Relaxed structures from a DFT study of Si2Cl6 adsorbed on hydroxylated wurtzite ZnO(10-10), with 3.0 terminal OH, 3.0 bridging OH and 3.0 H2O per nm²

They can include metastable forms and reference structures, such as a clean host or a free molecule. Learned potentials proposed many of the starting structures, and made any amorphous part.

A slab (Cl6H32O80Si2Zn64), relaxed in r2SCAN+rVV10 with the first 88 atoms held:
184
Lattice="12.9027 0 0 0 10.3924 0 0 0 35" pbc="T T F"
H 1.854 4.167 5.003
H 8.318 4.17 5.008
H 1.847 9.373 5
H 8.319 9.37 5.009
H 6.069 4.037 5.57
H 12.515 4.037 5.569
H 6.075 9.238 5.571
H 12.517 9.236 5.568
O 1.286 4.003 5.761
O 5.088 4.026 5.765
O 7.744 4.007 5.762
O 11.533 4.026 5.764
O 1.282 9.206 5.76
O 5.092 9.226 5.764
O 7.747 9.205 5.763
O 11.533 9.224 5.76
H 4.942 3.122 6.176
H 11.389 3.121 6.174
H 4.946 8.321 6.171
H 11.388 8.32 6.169
H 1.544 2.453 6.562
H 7.999 2.456 6.565
H 1.546 7.647 6.561
H 8.002 7.651 6.565
O 4.84 1.925 7.349
O 11.291 1.925 7.347
Zn 1.596 5.087 7.326
Zn 8.048 5.091 7.327
O 4.841 7.121 7.347
O 11.292 7.121 7.347
Zn 1.595 10.286 7.326
Zn 8.048 10.287 7.33
Zn 4.858 0.016 7.388
Zn 11.307 0.016 7.384
O 1.598 1.899 7.387
O 8.049 1.902 7.389
Zn 4.857 5.213 7.388
Zn 11.308 5.212 7.388
O 1.599 7.095 7.386
O 8.051 7.097 7.39
Zn 3.285 2.573 8.286
Zn 6.37 2.577 8.334
Zn 9.738 2.574 8.288
Zn 12.822 2.575 8.333
O 3.223 4.545 8.29
O 9.675 4.546 8.292
Zn 3.287 7.769 8.285
Zn 6.372 7.772 8.333
Zn 9.739 7.77 8.288
Zn 12.823 7.772 8.332
O 3.223 9.742 8.289
O 9.676 9.742 8.292
O 0.008 4.541 8.365
O 6.46 4.542 8.366
O 0.007 9.737 8.365
O 6.46 9.737 8.367
O 3.217 1.942 10.145
O 9.669 1.943 10.146
O 3.217 7.139 10.144
O 9.669 7.139 10.147
O 0 1.941 10.18
O 6.451 1.942 10.181
Zn 0.002 5.164 10.217
Zn 3.221 5.161 10.169
Zn 6.453 5.164 10.218
Zn 9.673 5.161 10.171
O 0 7.138 10.18
O 6.451 7.138 10.181
Zn 0.001 10.359 10.217
Zn 3.221 10.357 10.169
Zn 6.452 10.36 10.218
Zn 9.673 10.357 10.171
Zn 1.617 2.58 11.08
Zn 4.825 2.575 11.082
Zn 8.068 2.58 11.08
Zn 11.278 2.576 11.082
O 1.624 4.546 11.136
O 4.824 4.545 11.131
O 8.075 4.546 11.136
O 11.277 4.545 11.132
Zn 1.617 7.777 11.079
Zn 4.826 7.771 11.081
Zn 8.068 7.777 11.08
Zn 11.279 7.772 11.082
O 1.623 9.742 11.136
O 4.824 9.74 11.131
O 8.075 9.743 11.136
O 11.276 9.74 11.132
O 4.838 7.151 12.948
O 8.075 7.152 12.944
Zn 8.065 0.003 12.985
O 1.596 1.966 12.953
O 4.843 1.956 12.951
O 8.063 1.972 12.957
O 11.28 1.963 12.958
Zn 1.605 5.184 12.987
Zn 4.84 5.18 12.984
Zn 8.066 5.185 12.99
Zn 11.267 5.196 12.98
O 1.598 7.153 12.954
O 11.281 7.166 12.973
Zn 1.621 10.389 12.987
Zn 4.834 10.377 12.985
Zn 11.285 10.38 12.986
Zn 3.222 2.591 13.871
Zn 6.449 2.564 13.918
Zn 9.669 2.588 13.903
Zn 12.893 2.575 13.907
O 6.458 4.54 13.906
O 3.218 4.564 13.905
O 12.879 4.556 13.911
Zn -0.001 7.786 13.907
Zn 3.22 7.761 13.885
Zn 6.462 7.789 13.871
Zn 9.659 7.788 13.919
O 3.221 9.731 13.901
O 0.007 9.757 13.908
O 6.456 9.765 13.912
O 9.668 9.759 13.91
O 9.675 4.569 13.955
O 3.232 1.938 15.698
Zn 12.898 5.212 15.737
O 6.468 7.142 15.706
Zn 3.317 10.375 15.749
Zn 9.732 0.007 15.759
O 6.455 1.96 15.794
O 9.664 1.989 15.759
O 12.876 1.967 15.783
Zn 3.291 5.17 15.772
Zn 6.372 5.184 15.752
Zn 9.647 5.233 15.785
O 3.217 7.139 15.751
O 0.028 7.16 15.792
O 9.635 7.171 15.786
Zn 6.394 10.38 15.782
Zn 12.849 10.381 15.768
O 1.615 4.453 16.588
Zn 4.86 7.815 16.64
Zn 1.632 2.447 16.739
Zn 4.817 2.61 16.712
O 4.837 4.522 16.716
O 8.04 4.509 16.733
O 11.282 4.512 16.716
Zn 1.631 7.733 16.736
Zn 11.273 7.845 16.727
O 1.623 9.725 16.681
O 4.847 9.714 16.714
O 8.069 9.703 16.688
O 11.291 9.748 16.679
Zn 8.056 2.498 16.808
Zn 11.283 2.518 16.775
Zn 8.031 7.705 16.823
H 1.665 10.268 17.521
H 8.112 10.253 17.521
H 1.437 4.625 17.569
H 7.952 5.045 17.565
H 11.343 4.987 17.578
H 4.837 5.689 17.834
H 4.739 0.535 17.942
H 11.18 0.456 17.947
O 1.947 1.382 18.298
O 4.571 1.441 18.321
O 8.361 1.365 18.326
O 4.914 6.601 18.27
O 7.515 6.618 18.324
O 11.252 6.75 18.292
O 11.027 1.357 18.359
H 3.576 1.441 18.494
H 5.901 6.638 18.502
H 10.047 1.362 18.56
O 2.086 7.109 18.57
H 3.029 6.916 18.726
H 1.565 6.343 18.948
H 7.836 1.532 19.113
H 1.451 1.691 19.064
H 7.932 6.872 19.155
Cl 0.642 4.566 19.293
Cl 9.667 3.941 19.79
Si 11.027 7.234 19.78
Cl 9.59 8.758 19.794
Cl 12.653 8.071 20.693
Si 10.167 5.477 21.074
Cl 8.415 6.047 21.975
Cl 11.429 4.772 22.492

A slab (Cl6H32O80Si2Zn64), relaxed in r2SCAN+rVV10 with the first 88 atoms held:
184
Lattice="12.9027 0 0 0 10.3924 0 0 0 35" pbc="T T F"
H 1.854 4.167 5.003
H 8.318 4.17 5.008
H 1.847 9.373 5
H 8.319 9.37 5.009
H 6.069 4.037 5.57
H 12.515 4.037 5.569
H 6.075 9.238 5.571
H 12.517 9.236 5.568
O 1.286 4.003 5.761
O 5.088 4.026 5.765
O 7.744 4.007 5.762
O 11.533 4.026 5.764
O 1.282 9.206 5.76
O 5.092 9.226 5.764
O 7.747 9.205 5.763
O 11.533 9.224 5.76
H 4.942 3.122 6.176
H 11.389 3.121 6.174
H 4.946 8.321 6.171
H 11.388 8.32 6.169
H 1.544 2.453 6.562
H 7.999 2.456 6.565
H 1.546 7.647 6.561
H 8.002 7.651 6.565
O 4.84 1.925 7.349
O 11.291 1.925 7.347
Zn 1.596 5.087 7.326
Zn 8.048 5.091 7.327
O 4.841 7.121 7.347
O 11.292 7.121 7.347
Zn 1.595 10.286 7.326
Zn 8.048 10.287 7.33
Zn 4.858 0.016 7.388
Zn 11.307 0.016 7.384
O 1.598 1.899 7.387
O 8.049 1.902 7.389
Zn 4.857 5.213 7.388
Zn 11.308 5.212 7.388
O 1.599 7.095 7.386
O 8.051 7.097 7.39
Zn 3.285 2.573 8.286
Zn 6.37 2.577 8.334
Zn 9.738 2.574 8.288
Zn 12.822 2.575 8.333
O 3.223 4.545 8.29
O 9.675 4.546 8.292
Zn 3.287 7.769 8.285
Zn 6.372 7.772 8.333
Zn 9.739 7.77 8.288
Zn 12.823 7.772 8.332
O 3.223 9.742 8.289
O 9.676 9.742 8.292
O 0.008 4.541 8.365
O 6.46 4.542 8.366
O 0.007 9.737 8.365
O 6.46 9.737 8.367
O 3.217 1.942 10.145
O 9.669 1.943 10.146
O 3.217 7.139 10.144
O 9.669 7.139 10.147
O 0 1.941 10.18
O 6.451 1.942 10.181
Zn 0.002 5.164 10.217
Zn 3.221 5.161 10.169
Zn 6.453 5.164 10.218
Zn 9.673 5.161 10.171
O 0 7.138 10.18
O 6.451 7.138 10.181
Zn 0.001 10.359 10.217
Zn 3.221 10.357 10.169
Zn 6.452 10.36 10.218
Zn 9.673 10.357 10.171
Zn 1.617 2.58 11.08
Zn 4.825 2.575 11.082
Zn 8.068 2.58 11.08
Zn 11.278 2.576 11.082
O 1.624 4.546 11.136
O 4.824 4.545 11.131
O 8.075 4.546 11.136
O 11.277 4.545 11.132
Zn 1.617 7.777 11.079
Zn 4.826 7.771 11.081
Zn 8.068 7.777 11.08
Zn 11.279 7.772 11.082
O 1.623 9.742 11.136
O 4.824 9.74 11.131
O 8.075 9.743 11.136
O 11.276 9.74 11.132
O 11.282 1.95 12.95
Zn 1.599 0 12.985
Zn 4.845 0.009 12.97
O 1.61 1.965 12.96
O 4.833 1.975 12.976
O 8.038 1.964 12.961
Zn 1.604 5.188 12.99
Zn 4.848 5.183 12.98
Zn 8.067 5.191 12.988
Zn 11.284 5.184 12.981
O 1.599 7.161 12.95
O 4.849 7.159 12.951
O 8.051 7.161 12.951
O 11.288 7.157 12.952
Zn 8.067 10.39 12.985
Zn 11.295 10.372 12.992
Zn 3.22 7.793 13.846
Zn 3.21 2.589 13.918
Zn 6.447 2.601 13.931
Zn 9.67 2.572 13.899
Zn 12.887 2.567 13.912
O 9.671 4.545 13.895
O 12.897 4.544 13.898
O 3.228 4.554 13.884
O 6.459 4.573 13.931
Zn 6.455 7.766 13.912
Zn 9.67 7.778 13.887
Zn 12.893 7.784 13.907
O 0.01 9.758 13.938
O 3.235 9.771 13.906
O 6.442 9.751 13.926
O 9.668 9.751 13.908
Zn 3.192 0.032 15.719
Zn 6.488 0.045 15.733
O 9.659 1.958 15.743
Zn 3.333 5.218 15.717
Zn 9.756 5.162 15.749
O 9.653 7.128 15.72
O 3.245 7.194 15.696
Zn 9.767 0 15.759
O 12.901 1.946 15.774
O 3.17 1.971 15.806
O 6.42 1.982 15.816
Zn 6.4 5.177 15.801
Zn 12.8 5.172 15.757
O 12.875 7.143 15.764
O 6.452 7.172 15.796
Zn 12.838 10.377 15.822
O 1.636 4.611 16.568
O 8.078 4.504 16.692
O 11.281 4.508 16.722
O 4.832 4.559 16.717
Zn 1.604 7.64 16.713
Zn 4.827 7.725 16.709
Zn 11.258 7.794 16.706
O 1.627 9.653 16.667
O 4.84 9.738 16.713
O 8.06 9.684 16.681
O 11.284 9.695 16.719
Zn 8.072 2.514 16.801
Zn 1.574 2.595 16.773
Zn 4.788 2.648 16.782
Zn 11.3 2.599 16.783
Zn 8.091 7.69 16.78
H 1.669 5.067 17.447
H 8.124 5.059 17.519
H 8.133 10.273 17.5
H 1.825 9.907 17.622
H 4.851 10.228 17.56
H 11.195 5.701 17.925
H 11.187 0.495 17.955
H 4.73 5.76 18.023
O 8.386 1.285 18.256
O 10.979 1.392 18.333
O 1.978 6.647 18.305
O 8.368 6.583 18.324
O 11.038 6.61 18.317
O 4.629 1.586 18.44
O 4.56 6.678 18.369
H 9.982 1.358 18.457
H 10.062 6.612 18.525
H 3.554 6.686 18.526
H 3.218 0.445 18.86
Cl 1.09 2.52 18.918
H 7.93 1.42 19.091
H 7.813 6.741 19.093
H 1.439 6.822 19.081
O 2.495 10.206 19.053
H 1.831 0.406 19.444
Cl 6.53 3.648 19.581
Si 5.192 2.072 19.849
Cl 6.234 0.518 20.727
Cl 3.035 4.725 20.978
Si 3.818 2.931 21.54
Cl 2.359 1.648 22.146
Cl 5.061 3.257 23.127

A slab (H32O80Zn64), relaxed in r2SCAN+rVV10 with the first 88 atoms held:
176
Lattice="12.9027 0 0 0 10.3924 0 0 0 31" pbc="T T F"
H 1.854 4.167 5.003
H 8.318 4.17 5.008
H 1.847 9.373 5
H 8.319 9.37 5.009
H 6.069 4.037 5.57
H 12.515 4.037 5.569
H 6.075 9.238 5.571
H 12.517 9.236 5.568
O 1.286 4.003 5.761
O 5.088 4.026 5.765
O 7.744 4.007 5.762
O 11.533 4.026 5.764
O 1.282 9.206 5.76
O 5.092 9.226 5.764
O 7.747 9.205 5.763
O 11.533 9.224 5.76
H 4.942 3.122 6.176
H 11.389 3.121 6.174
H 4.946 8.321 6.171
H 11.388 8.32 6.169
H 1.544 2.453 6.562
H 7.999 2.456 6.565
H 1.546 7.647 6.561
H 8.002 7.651 6.565
O 4.84 1.925 7.349
O 11.291 1.925 7.347
Zn 1.596 5.087 7.326
Zn 8.048 5.091 7.327
O 4.841 7.121 7.347
O 11.292 7.121 7.347
Zn 1.595 10.286 7.326
Zn 8.048 10.287 7.33
Zn 4.858 0.016 7.388
Zn 11.307 0.016 7.384
O 1.598 1.899 7.387
O 8.049 1.902 7.389
Zn 4.857 5.213 7.388
Zn 11.308 5.212 7.388
O 1.599 7.095 7.386
O 8.051 7.097 7.39
Zn 3.285 2.573 8.286
Zn 6.37 2.577 8.334
Zn 9.738 2.574 8.288
Zn 12.822 2.575 8.333
O 3.223 4.545 8.29
O 9.675 4.546 8.292
Zn 3.287 7.769 8.285
Zn 6.372 7.772 8.333
Zn 9.739 7.77 8.288
Zn 12.823 7.772 8.332
O 3.223 9.742 8.289
O 9.676 9.742 8.292
O 0.008 4.541 8.365
O 6.46 4.542 8.366
O 0.007 9.737 8.365
O 6.46 9.737 8.367
O 3.217 1.942 10.145
O 9.669 1.943 10.146
O 3.217 7.139 10.144
O 9.669 7.139 10.147
O 0 1.941 10.18
O 6.451 1.942 10.181
Zn 0.002 5.164 10.217
Zn 3.221 5.161 10.169
Zn 6.453 5.164 10.218
Zn 9.673 5.161 10.171
O 0 7.138 10.18
O 6.451 7.138 10.181
Zn 0.001 10.359 10.217
Zn 3.221 10.357 10.169
Zn 6.452 10.36 10.218
Zn 9.673 10.357 10.171
Zn 1.617 2.58 11.08
Zn 4.825 2.575 11.082
Zn 8.068 2.58 11.08
Zn 11.278 2.576 11.082
O 1.624 4.546 11.136
O 4.824 4.545 11.131
O 8.075 4.546 11.136
O 11.277 4.545 11.132
Zn 1.617 7.777 11.079
Zn 4.826 7.771 11.081
Zn 8.068 7.777 11.08
Zn 11.279 7.772 11.082
O 1.623 9.742 11.136
O 4.824 9.74 11.131
O 8.075 9.743 11.136
O 11.276 9.74 11.132
O 1.603 1.962 12.952
O 4.831 1.959 12.956
O 8.054 1.963 12.952
O 11.283 1.959 12.956
Zn 1.608 5.19 12.989
Zn 4.827 5.183 12.984
Zn 8.059 5.19 12.989
Zn 11.279 5.184 12.984
O 1.619 7.159 12.951
O 4.829 7.156 12.956
O 8.07 7.159 12.952
O 11.282 7.156 12.957
Zn 1.619 10.386 12.989
Zn 4.831 10.379 12.984
Zn 8.07 10.386 12.989
Zn 11.283 10.379 12.985
Zn 3.214 2.594 13.883
Zn 6.446 2.57 13.908
Zn 9.666 2.594 13.882
Zn 12.898 2.569 13.909
O 6.446 4.545 13.903
O 12.898 4.545 13.903
O 3.214 4.569 13.927
O 9.666 4.569 13.926
Zn 0.002 7.79 13.875
Zn 3.221 7.766 13.917
Zn 6.452 7.789 13.874
Zn 9.673 7.766 13.916
O 3.222 9.74 13.915
O 9.673 9.74 13.915
O 0.003 9.766 13.916
O 6.454 9.766 13.915
O 3.204 1.962 15.728
O 9.655 1.962 15.728
Zn 6.362 5.193 15.747
Zn 12.814 5.192 15.746
O 0.011 7.158 15.722
O 6.462 7.158 15.722
O 6.44 1.961 15.787
O 12.892 1.961 15.788
Zn 3.279 5.186 15.789
Zn 9.73 5.186 15.787
O 3.226 7.157 15.795
O 9.677 7.157 15.794
Zn 3.304 10.389 15.757
Zn 6.388 10.381 15.778
Zn 9.756 10.389 15.757
Zn 12.839 10.381 15.779
Zn 4.813 2.632 16.698
Zn 11.264 2.632 16.698
O 1.589 4.514 16.692
O 4.831 4.541 16.733
O 8.041 4.514 16.69
O 11.282 4.541 16.732
Zn 4.856 7.83 16.699
Zn 11.307 7.829 16.699
O 1.623 9.71 16.692
O 4.841 9.738 16.734
O 8.074 9.71 16.692
O 11.292 9.737 16.734
Zn 1.61 2.507 16.761
Zn 8.061 2.507 16.76
Zn 1.601 7.703 16.761
Zn 8.053 7.704 16.759
H 1.542 5.07 17.515
H 7.995 5.07 17.514
H 1.664 10.265 17.515
H 8.116 10.267 17.515
H 4.735 0.544 17.913
H 11.185 0.544 17.913
H 4.935 5.74 17.912
H 11.385 5.737 17.908
O 1.923 1.423 18.324
O 4.583 1.447 18.322
O 8.375 1.424 18.323
O 11.034 1.447 18.321
O 1.286 6.621 18.325
O 5.085 6.643 18.321
O 7.74 6.619 18.322
O 11.533 6.64 18.319
H 3.601 1.456 18.514
H 10.052 1.457 18.513
H 6.067 6.653 18.514
H 12.515 6.651 18.514
H 1.351 1.583 19.079
H 7.803 1.585 19.078
H 1.861 6.779 19.078
H 8.313 6.778 19.076
